Relaxed structures: KBaTa2O6

In KBaTa2O6, every Ta atom was replaced by Ti, V or Hf. Each began in the structure of KBaTa2O6, and the atoms and the lattice relaxed within its symmetry.

KBaTa2O6 (Fm-3m), relaxed in GAM (VASP):
{"group": "Fm-3m", "cell": {"a": 8.167}, "sites": [["Ba", "4b", 0, 0, 0.5], ["K", "4a", 0, 0, 0], ["O", "24d", 0, 0.25, 0.25], ["Ta", "8c", 0.25, 0.25, 0.25]]}

KBaTa2O6 (Fm-3m), relaxed in HSE06 (our DFT code):
{"group": "Fm-3m", "cell": {"a": 8.07}, "sites": [["Ba", "4b", 0, 0, 0.5], ["K", "4a", 0, 0, 0], ["O", "24d", 0, 0.25, 0.25], ["Ta", "8c", 0.25, 0.25, 0.25]]}

KBaTi2O6 (Fm-3m), spin-polarized, unstable to distortion according to a learned potential, relaxed in PBEsol (our DFT code):
{"group": "Fm-3m", "cell": {"a": 7.888}, "sites": [["Ba", "4b", 0, 0, 0.5], ["K", "4a", 0, 0, 0], ["O", "24d", 0, 0.25, 0.25], ["Ti", "8c", 0.25, 0.25, 0.25]]}

KBaTi2O6 (Fm-3m), spin-polarized, unstable to distortion according to a learned potential, relaxed in GAM (VASP) (doubtful):
{"group": "Fm-3m", "cell": {"a": 8.033}, "sites": [["Ba", "4b", 0, 0, 0.5], ["K", "4a", 0, 0, 0], ["O", "24d", 0, 0.25, 0.25], ["Ti", "8c", 0.25, 0.25, 0.25]]}

KBaTi2O6 (Fm-3m), spin-polarized, unstable to distortion according to a learned potential, relaxed in HSE06 (our DFT code):
{"group": "Fm-3m", "cell": {"a": 7.902}, "sites": [["Ba", "4b", 0, 0, 0.5], ["K", "4a", 0, 0, 0], ["O", "24d", 0, 0.25, 0.25], ["Ti", "8c", 0.25, 0.25, 0.25]]}

KBaV2O6 (Fm-3m), unstable to distortion according to a learned potential, relaxed in PBEsol (our DFT code):
{"group": "Fm-3m", "cell": {"a": 7.675}, "sites": [["Ba", "4b", 0, 0, 0.5], ["K", "4a", 0, 0, 0], ["O", "24d", 0, 0.25, 0.25], ["V", "8c", 0.25, 0.25, 0.25]]}

KBaV2O6 (Fm-3m), unstable to distortion according to a learned potential, relaxed in GAM (VASP):
{"group": "Fm-3m", "cell": {"a": 7.844}, "sites": [["Ba", "4b", 0, 0, 0.5], ["K", "4a", 0, 0, 0], ["O", "24d", 0, 0.25, 0.25], ["V", "8c", 0.25, 0.25, 0.25]]}

KBaV2O6 (Fm-3m), unstable to distortion according to a learned potential, relaxed in HSE06 (our DFT code):
{"group": "Fm-3m", "cell": {"a": 7.669}, "sites": [["Ba", "4b", 0, 0, 0.5], ["K", "4a", 0, 0, 0], ["O", "24d", 0, 0.25, 0.25], ["V", "8c", 0.25, 0.25, 0.25]]}

KBaHf2O6 (Fm-3m), relaxed in r2SCAN (our DFT code) (doubtful):
{"group": "Fm-3m", "cell": {"a": 8.33}, "sites": [["Ba", "4b", 0, 0, 0.5], ["Hf", "8c", 0.25, 0.25, 0.25], ["K", "4a", 0, 0, 0], ["O", "24d", 0, 0.25, 0.25]]}

KBaHf2O6 (Fm-3m), relaxed in PBEsol (our DFT code):
{"group": "Fm-3m", "cell": {"a": 8.299}, "sites": [["Ba", "4b", 0, 0, 0.5], ["Hf", "8c", 0.25, 0.25, 0.25], ["K", "4a", 0, 0, 0], ["O", "24d", 0, 0.25, 0.25]]}

KBaHf2O6 (Fm-3m), relaxed in GAM (VASP):
{"group": "Fm-3m", "cell": {"a": 8.389}, "sites": [["Ba", "4b", 0, 0, 0.5], ["Hf", "8c", 0.25, 0.25, 0.25], ["K", "4a", 0, 0, 0], ["O", "24d", 0, 0.25, 0.25]]}

KBaHf2O6 (Fm-3m), relaxed in HSE06 (our DFT code):
{"group": "Fm-3m", "cell": {"a": 8.331}, "sites": [["Ba", "4b", 0, 0, 0.5], ["Hf", "8c", 0.25, 0.25, 0.25], ["K", "4a", 0, 0, 0], ["O", "24d", 0, 0.25, 0.25]]}

KBaV2O6 (Fm-3m), held on the lattice of KBaTa2O6, spin-polarized, relaxed in r2SCAN (our DFT code):
{"group": "Fm-3m", "cell": {"a": 8.084}, "sites": [["Ba", "4b", 0, 0, 0.5], ["K", "4a", 0, 0, 0], ["O", "24d", 0, 0.25, 0.25], ["V", "8c", 0.25, 0.25, 0.25]]}

KBaV2O6 (Fm-3m), held on the lattice of KBaTa2O6, spin-polarized, relaxed in PBEsol (our DFT code) (doubtful):
{"group": "Fm-3m", "cell": {"a": 8.057}, "sites": [["Ba", "4b", 0, 0, 0.5], ["K", "4a", 0, 0, 0], ["O", "24d", 0, 0.25, 0.25], ["V", "8c", 0.25, 0.25, 0.25]]}

KBaV2O6 (Fm-3m), held on the lattice of KBaTa2O6, spin-polarized, relaxed in GAM (VASP):
{"group": "Fm-3m", "cell": {"a": 8.166}, "sites": [["Ba", "4b", 0, 0, 0.5], ["K", "4a", 0, 0, 0], ["O", "24d", 0, 0.25, 0.25], ["V", "8c", 0.25, 0.25, 0.25]]}
